Relaxed crystal structures

Cu2B4O7 (I41cd), relaxed in r2SCAN+U:
{"group": "I4_1cd", "cell": {"a": 9.511, "c": 10.641}, "sites": [["Cu", "16b", 0.121, 0.1254, 0.8519], ["B", "16b", 0.1687, 0.0851, 0.1765], ["B", "16b", 0.9422, 0.1152, 0.0607], ["O", "16b", 0.2789, 0.1337, 0.2432], ["O", "16b", 0.0631, 0.1726, 0.1354], ["O", "16b", 0.1623, 0.9429, 0.1505], ["O", "8a", 0, 0, -0.0191]]}

Cu3B7O12 (F-43c), relaxed in r2SCAN+U:
{"group": "F-43c", "cell": {"a": 12.336}, "sites": [["Cu", "24c", 0, 0.25, 0.25], ["B", "24d", 0.25, 0, 0], ["B", "32e", 0.0999, 0.0999, 0.0999], ["O", "96h", 0.0253, 0.0946, 0.1819]]}

CuV2O5 (P-1), relaxed in r2SCAN+U:
{"group": "P-1", "cell": {"a": 3.673, "b": 6.166, "c": 8.933, "alpha": 103.13, "beta": 98.9, "gamma": 107.33}, "sites": [["Cu", "1a", 0, 0, 0], ["Cu", "1c", 0, 0.5, 0], ["V", "2i", 0.1371, 0.3975, 0.3384], ["V", "2i", 0.1632, 0.2024, 0.6696], ["O", "2i", 0.003, 0.7178, 0.8611], ["O", "2i", 0.01, 0.1029, 0.3878], ["O", "2i", 0.2676, 0.2772, 0.8653], ["O", "2i", 0.2986, 0.5146, 0.6099], ["O", "2i", 0.3152, 0.7369, 0.3565]]}

Cu2V4O11 (C2/m), relaxed in r2SCAN+U:
{"group": "C2/m", "cell": {"a": 15.27, "b": 3.553, "c": 8.599, "beta": 121.72}, "sites": [["Cu", "4i", 0.3769, 0, 0.553], ["V", "4i", 0.1366, 0, 0.1479], ["V", "4i", 0.3518, 0, 0.1505], ["O", "2a", 0, 0, 0], ["O", "4i", 0.1516, 0, 0.3529], ["O", "4i", 0.1749, 0, 0.9328], ["O", "4i", 0.2993, 0, 0.2856], ["O", "4i", 0.3516, 0, 0.8994], ["O", "4i", 0.4746, 0, 0.2952]]}

CuW2O6 (Immm), relaxed in r2SCAN+U:
{"group": "Immm", "cell": {"a": 7.496, "b": 7.447, "c": 7.499}, "sites": [["Cu", "2b", 0, 0.5, 0.5], ["Cu", "2d", 0.5, 0, 0.5], ["W", "8k", 0.25, 0.25, 0.25], ["O", "8n", 0.3029, 0.2014, 0], ["O", "8l", 0, 0.2951, 0.1923], ["O", "8m", 0.2055, 0, 0.2844]]}

Cu2MoO4 (I-4), relaxed in r2SCAN:
{"group": "I-4", "cell": {"a": 4.581, "c": 9.175}, "sites": [["Mo", "2a", 0, 0, 0], ["Cu", "2b", 0, 0, 0.5], ["Cu", "2c", 0, 0.5, 0.25], ["O", "8g", 0.2144, 0.2456, 0.1096]]}

Cu7V12O33 (P-1), relaxed in r2SCAN+U:
{"group": "P-1", "cell": {"a": 7.86, "b": 10.702, "c": 7.344, "alpha": 89.68, "beta": 98.53, "gamma": 76.99}, "sites": [["Cu", "1g", 0, 0.5, 0.5], ["Cu", "2i", 0.027, 0.1585, 0.4691], ["Cu", "2i", 0.499, 0.1307, 0.468], ["Cu", "2i", 0.4964, 0.3684, 0.4659], ["V", "2i", 0.2046, 0.9683, 0.1525], ["V", "2i", 0.1961, 0.2997, 0.1431], ["V", "2i", 0.211, 0.6275, 0.1612], ["V", "2i", 0.6456, 0.8934, 0.1525], ["V", "2i", 0.6482, 0.2255, 0.1307], ["V", "2i", 0.6412, 0.5581, 0.1488], ["O", "1a", 0, 0, 0], ["O", "2i", -0.0065, 0.3373, -0.0058], ["O", "2i", 0.1483, 0.9873, 0.3569], ["O", "2i", 0.1423, 0.3041, 0.3488], ["O", "2i", 0.1491, 0.6285, 0.3608], ["O", "2i", 0.376, 0.937, 0.9393], ["O", "2i", 0.3863, 0.2692, 0.9099], ["O", "2i", 0.383, 0.6031, 0.94], ["O", "2i", 0.4803, 0.9387, 0.294], ["O", "2i", 0.4751, 0.2528, 0.2738], ["O", "2i", 0.4783, 0.5678, 0.2967], ["O", "2i", 0.752, 0.8693, 0.9106], ["O", "2i", 0.7469, 0.2121, 0.8854], ["O", "2i", 0.7461, 0.5465, 0.905], ["O", "2i", 0.8278, 0.8638, 0.2967], ["O", "2i", 0.8222, 0.1984, 0.2854], ["O", "2i", 0.8235, 0.5239, 0.2921]]}

Cu5V12O30 (P-1), relaxed in r2SCAN+U:
{"group": "P-1", "cell": {"a": 11.011, "b": 6.161, "c": 8.946, "alpha": 103.4, "beta": 98, "gamma": 107.33}, "sites": [["Cu", "2i", 0.3375, 0.0033, 0.0007], ["Cu", "1c", 0, 0.5, 0], ["Cu", "2i", 0.3401, 0.5074, 0.0037], ["V", "2i", 0.0468, 0.3941, 0.3362], ["V", "2i", 0.3811, 0.3973, 0.3395], ["V", "2i", 0.7142, 0.3978, 0.3377], ["V", "2i", 0.0515, 0.208, 0.6715], ["V", "2i", 0.3859, 0.2023, 0.6686], ["V", "2i", 0.719, 0.2025, 0.6667], ["O", "2i", -0.0028, 0.6882, 0.8578], ["O", "2i", 0.3332, 0.7181, 0.8607], ["O", "2i", 0.6607, 0.7137, 0.8588], ["O", "2i", 0.0044, 0.0995, 0.3826], ["O", "2i", 0.3381, 0.1032, 0.3895], ["O", "2i", 0.6709, 0.1033, 0.3869], ["O", "2i", 0.0813, 0.3055, 0.8658], ["O", "2i", 0.422, 0.2793, 0.864], ["O", "2i", 0.7519, 0.2782, 0.8615], ["O", "2i", 0.0985, 0.5147, 0.6094], ["O", "2i", 0.4308, 0.5134, 0.6089], ["O", "2i", 0.7657, 0.5177, 0.61], ["O", "2i", 0.1087, 0.7403, 0.3651], ["O", "2i", 0.4402, 0.7378, 0.3596], ["O", "2i", 0.7742, 0.7375, 0.3536]]}

Cu3VO4 (P-43n), relaxed in r2SCAN:
{"group": "P-43n", "cell": {"a": 5.568}, "sites": [["V", "2a", 0, 0, 0], ["Cu", "6d", 0.25, 0, 0.5], ["O", "8e", 0.1833, 0.1833, 0.1833]]}

CuMo2O6 (Amm2), relaxed in r2SCAN+U:
{"group": "Amm2", "cell": {"a": 3.718, "b": 3.781, "c": 16.306}, "sites": [["Cu", "2b", 0.5, 0, 0.255], ["Mo", "2a", 0, 0, 0.1017], ["Mo", "2b", 0.5, 0, 0.9262], ["O", "2a", 0, 0, 0.2105], ["O", "2b", 0.5, 0, 0.8183], ["O", "2a", 0, 0, 0.593], ["O", "2b", 0.5, 0, 0.4316], ["O", "2b", 0.5, 0, 0.0635], ["O", "2a", 0, 0, 0.9597]]}

CuMo2O6 (P-1), relaxed in r2SCAN+U:
{"group": "P-1", "cell": {"a": 5.303, "b": 5.305, "c": 9.118, "alpha": 78.9, "beta": 89.59, "gamma": 89.44}, "sites": [["Cu", "2i", -0.1989, 0.7698, 0.5127], ["Mo", "2i", 0.8806, 0.0814, 0.1562], ["Mo", "2i", 0.3767, 0.5777, 0.1577], ["O", "2i", 0.9045, 0.0221, 0.3535], ["O", "2i", 0.3494, 0.4857, 0.352], ["O", "2i", 0.1136, 0.345, 0.1316], ["O", "2i", 0.6346, 0.8159, 0.1597], ["O", "2i", 0.1381, 0.8579, 0.0944], ["O", "2i", 0.6148, 0.3341, 0.0964]]}

CuMo2O6 (P-1), relaxed in r2SCAN:
{"group": "P-1", "cell": {"a": 5.315, "b": 5.314, "c": 9.198, "alpha": 81.78, "beta": 81.52, "gamma": 89.42}, "sites": [["Cu", "1b", 0, 0, 0.5], ["Cu", "1g", 0, 0.5, 0.5], ["Mo", "2i", 0.837, 0.0871, 0.1543], ["Mo", "2i", 0.3337, 0.5879, 0.1547], ["O", "2i", 0.819, 0.0271, 0.3492], ["O", "2i", 0.2586, 0.5493, 0.3497], ["O", "2i", 0.0857, 0.3463, 0.1373], ["O", "2i", 0.5906, 0.8347, 0.1493], ["O", "2i", 0.1068, 0.857, 0.0919], ["O", "2i", 0.5949, 0.3468, 0.0982]]}

CuMo2O6 (P-1), relaxed in r2SCAN+U:
{"group": "P-1", "cell": {"a": 5.34, "b": 5.333, "c": 9.238, "alpha": 80.72, "beta": 81.8, "gamma": 89.61}, "sites": [["Cu", "1b", 0, 0, 0.5], ["Cu", "1g", 0, 0.5, 0.5], ["Mo", "2i", 0.8411, 0.0828, 0.1539], ["Mo", "2i", 0.3378, 0.5829, 0.1545], ["O", "2i", 0.8135, 0.025, 0.3484], ["O", "2i", 0.2606, 0.5361, 0.3473], ["O", "2i", 0.0854, 0.3376, 0.1325], ["O", "2i", 0.5992, 0.8357, 0.1447], ["O", "2i", 0.1048, 0.8561, 0.0949], ["O", "2i", 0.6004, 0.343, 0.0948]]}

Cu2W4O13 (P1), relaxed in r2SCAN:
{"group": "P1", "cell": {"a": 5.273, "b": 5.408, "c": 17.468, "alpha": 92.98, "beta": 98.43, "gamma": 90.41}, "sites": [["Cu", "1a", 0.52, 0.1, 0.008], ["Cu", "1a", 0.6277, -0.0379, 0.5036], ["Cu", "1a", 0.1338, 1.0401, 0.519], ["Cu", "1a", 0.4914, 0.4795, 0.5075], ["W", "1a", 0.099, 0.0826, 0.1184], ["W", "1a", 0.6133, 0.5866, 0.1193], ["W", "1a", 0.9962, 0.0446, 0.8992], ["W", "1a", 0.5101, 0.5507, 0.9003], ["W", "1a", 0.2158, 0.9985, 0.331], ["W", "1a", 0.7225, 0.5001, 0.3354], ["W", "1a", 0.9002, 0.8887, 0.6854], ["W", "1a", 0.4062, 0.3863, 0.6846], ["O", "1a", 0.1465, 0.0347, 0.0092], ["O", "1a", 0.4838, 0.5207, 0.0094], ["O", "1a", 0.0882, 0.0411, 0.2215], ["O", "1a", 0.726, 0.5296, 0.2203], ["O", "1a", 0.8915, -0.0441, 0.7968], ["O", "1a", 0.5183, 0.4714, 0.798], ["O", "1a", 0.3339, 0.0367, 0.4381], ["O", "1a", 0.6881, 0.5574, 0.4361], ["O", "1a", 0.906, -0.0761, 0.5795], ["O", "1a", 0.2997, 0.3804, 0.5792], ["O", "1a", 0.308, 0.3461, 0.1317], ["O", "1a", 0.4104, 0.8438, 0.1314], ["O", "1a", 0.7918, 0.2353, 0.0951], ["O", "1a", 0.89, 0.7515, 0.0989], ["O", "1a", 0.1904, 0.305, 0.886], ["O", "1a", 0.2981, 0.8063, 0.8894], ["O", "1a", 0.7099, 0.2064, 0.9212], ["O", "1a", 0.8071, 0.7208, 0.9207], ["O", "1a", 0.4884, 0.2498, 0.3153], ["O", "1a", 0.4208, 0.7513, 0.3118], ["O", "1a", 1.0071, 0.3178, 0.3468], ["O", "1a", 0.9331, 0.8179, 0.3416], ["O", "1a", 0.1933, 0.1441, 0.7033], ["O", "1a", 0.1262, 0.6447, 0.6991], ["O", "1a", 0.6878, 0.2062, 0.6804], ["O", "1a", 0.6097, 0.7042, 0.6733]]}

Cu2W4O13 (Cc), relaxed in r2SCAN:
{"group": "Cc", "cell": {"a": 35.568, "b": 5.219, "c": 5.372, "beta": 90.39}, "sites": [["Cu", "4a", 0, 0.0565, 0], ["Cu", "4a", 0.2485, 0.2176, 0.8923], ["W", "4a", 0.087, 0.2474, 0.5262], ["W", "4a", 0.1928, 0.2574, 0.421], ["W", "4a", 0.3035, 0.2559, 0.4267], ["W", "4a", 0.4112, 0.2516, 0.5252], ["O", "4a", 0.0388, 0.1632, 0.5064], ["O", "4a", 0.0835, 0.4644, 0.2137], ["O", "4a", 0.1003, 0.0302, 0.7741], ["O", "4a", 0.1448, 0.3284, 0.4787], ["O", "4a", 0.1874, 0.057, 0.1499], ["O", "4a", 0.2065, 0.4429, 0.7605], ["O", "4a", 0.2478, 0.158, 0.4499], ["O", "4a", 0.2904, 0.4427, 0.7638], ["O", "4a", 0.3075, 0.0602, 0.1507], ["O", "4a", 0.3517, 0.3117, 0.4848], ["O", "4a", 0.4017, 0.0308, 0.7803], ["O", "4a", 0.4097, 0.4597, 0.2141], ["O", "4a", 0.4609, 0.2259, 0.5113]]}
